Relaxed structures: WSe2 on MgPSe3

In the stack, the two sheets are strained by up to about 3% to share a cell.

The stack (Mg14P14Se96W27), relaxed in r2SCAN+rVV10:
151
Lattice="17.0393 0 0 -8.5196 14.7564 0 0 0 24.3896" pbc="T T F"
Se 11.401 0.014 7.01
Se 14.998 0.657 7.007
Se 1.591 1.439 7.007
Se 5.318 2.12 7.001
Se 8.915 2.768 7.009
Se 12.546 3.547 7.002
Se -0.773 4.224 7.007
Se 2.832 4.876 7.01
Se 6.46 5.653 7.008
Se 10.186 6.337 7.01
Se -3.25 6.98 7.004
Se 0.382 7.764 7.006
Se 4.103 8.453 7.005
Se 7.697 9.092 7.002
Se 11.327 9.866 7.009
Se -1.988 10.545 7.007
Se 1.606 11.208 7.006
Se 5.249 11.974 7.006
Se 8.971 12.662 7.006
Se -4.474 13.314 7.006
Se -0.85 14.083 7.005
P 7.304 1.404 7.61
P 1.216 3.518 7.607
P 12.174 5.625 7.611
P 6.084 7.73 7.61
P 0 9.839 7.609
P -6.081 11.946 7.605
P 4.865 14.049 7.607
Mg 3.646 0.733 8.673
Mg 14.582 2.79 8.673
Mg 8.519 4.919 8.673
Mg 2.46 7.048 8.671
Mg -3.646 9.102 8.672
Mg 7.331 11.233 8.672
Mg 1.186 13.362 8.672
Mg 0 0 8.761
Mg 10.978 2.129 8.761
Mg 4.875 4.185 8.76
Mg -1.186 6.313 8.756
Mg 9.708 8.443 8.761
Mg 3.646 10.574 8.757
Mg -2.46 12.627 8.757
P 7.3 1.405 9.826
P 1.211 3.516 9.824
P 12.177 5.622 9.827
P 6.086 7.732 9.826
P 0.001 9.839 9.825
P -6.08 11.95 9.82
P 4.868 14.046 9.822
Se 5.689 0.044 10.431
Se 9.289 0.699 10.422
Se 13.018 1.367 10.429
Se -0.398 2.152 10.432
Se 3.195 2.799 10.438
Se 6.928 3.483 10.435
Se 10.565 4.261 10.434
Se 14.164 4.905 10.428
Se 0.846 5.6 10.415
Se 4.478 6.359 10.412
Se 8.072 7.016 10.435
Se 11.79 7.697 10.425
Se -1.604 8.466 10.432
Se 1.996 9.137 10.423
Se 5.714 9.81 10.43
Se 9.34 10.595 10.427
Se -4.097 11.216 10.414
Se -0.386 11.914 10.434
Se 3.244 12.692 10.423
Se 6.853 13.333 10.432
Se -6.449 14.029 10.425
Se 4.092 0.17 14.04
Se 15.455 0.173 14.041
Se 1.259 1.808 14.041
Se 6.937 1.805 14.04
Se -1.585 3.45 14.04
Se 9.772 3.444 14.044
Se 4.101 3.453 14.047
Se 6.934 5.091 14.039
Se 12.611 5.09 14.041
Se -1.583 6.726 14.039
Se 9.777 6.728 14.039
Se -4.419 8.374 14.047
Se 1.252 8.362 14.047
Se 6.934 8.368 14.041
Se -1.585 10.011 14.042
Se 4.092 10.008 14.04
Se 1.26 11.646 14.04
Se 6.937 11.644 14.04
Se -7.268 13.281 14.047
Se -1.584 13.286 14.039
Se 4.102 13.292 14.048
Se 9.783 0.165 14.051
Se 12.612 1.814 14.053
Se 1.262 5.084 14.053
Se 4.092 6.731 14.055
Se 9.781 10.003 14.053
Se -4.427 11.651 14.055
W 0.31 0.169 15.72
W 5.989 0.168 15.718
W 11.672 0.17 15.729
W 3.152 1.81 15.721
W 8.83 1.806 15.722
W 14.51 1.812 15.723
W 0.31 3.446 15.722
W 5.993 3.449 15.72
W 11.666 3.452 15.724
W -2.532 5.089 15.719
W 3.152 5.088 15.729
W 8.829 5.088 15.718
W 0.308 6.725 15.724
W 5.99 6.729 15.722
W 11.67 6.73 15.72
W -2.527 8.368 15.721
W 3.147 8.37 15.725
W 8.829 8.364 15.721
W -5.368 10.008 15.73
W 0.31 10.007 15.72
W 5.988 10.007 15.719
W -2.529 11.649 15.723
W 3.152 11.648 15.721
W 8.828 11.643 15.724
W -5.373 13.289 15.726
W 0.311 13.284 15.721
W 5.994 13.287 15.721
Se 4.096 0.172 17.399
Se 9.775 0.167 17.401
Se 15.456 0.171 17.398
Se 1.257 1.808 17.398
Se 6.935 1.807 17.397
Se 12.616 1.813 17.402
Se 4.099 3.447 17.401
Se 9.772 3.449 17.399
Se -1.585 3.45 17.398
Se 1.254 5.085 17.402
Se 6.937 5.088 17.397
Se 12.615 5.091 17.398
Se -1.586 6.726 17.398
Se 4.096 6.731 17.403
Se 9.776 6.726 17.397
Se -4.421 8.366 17.401
Se 1.253 8.368 17.401
Se 6.935 8.368 17.398
Se -1.583 10.008 17.398
Se 4.096 10.009 17.399
Se 9.774 10.004 17.402
Se 1.257 11.646 17.398
Se 6.934 11.645 17.398
Se -4.423 11.65 17.403
Se -7.267 13.286 17.4
Se -1.584 13.288 17.398
Se 4.099 13.285 17.4
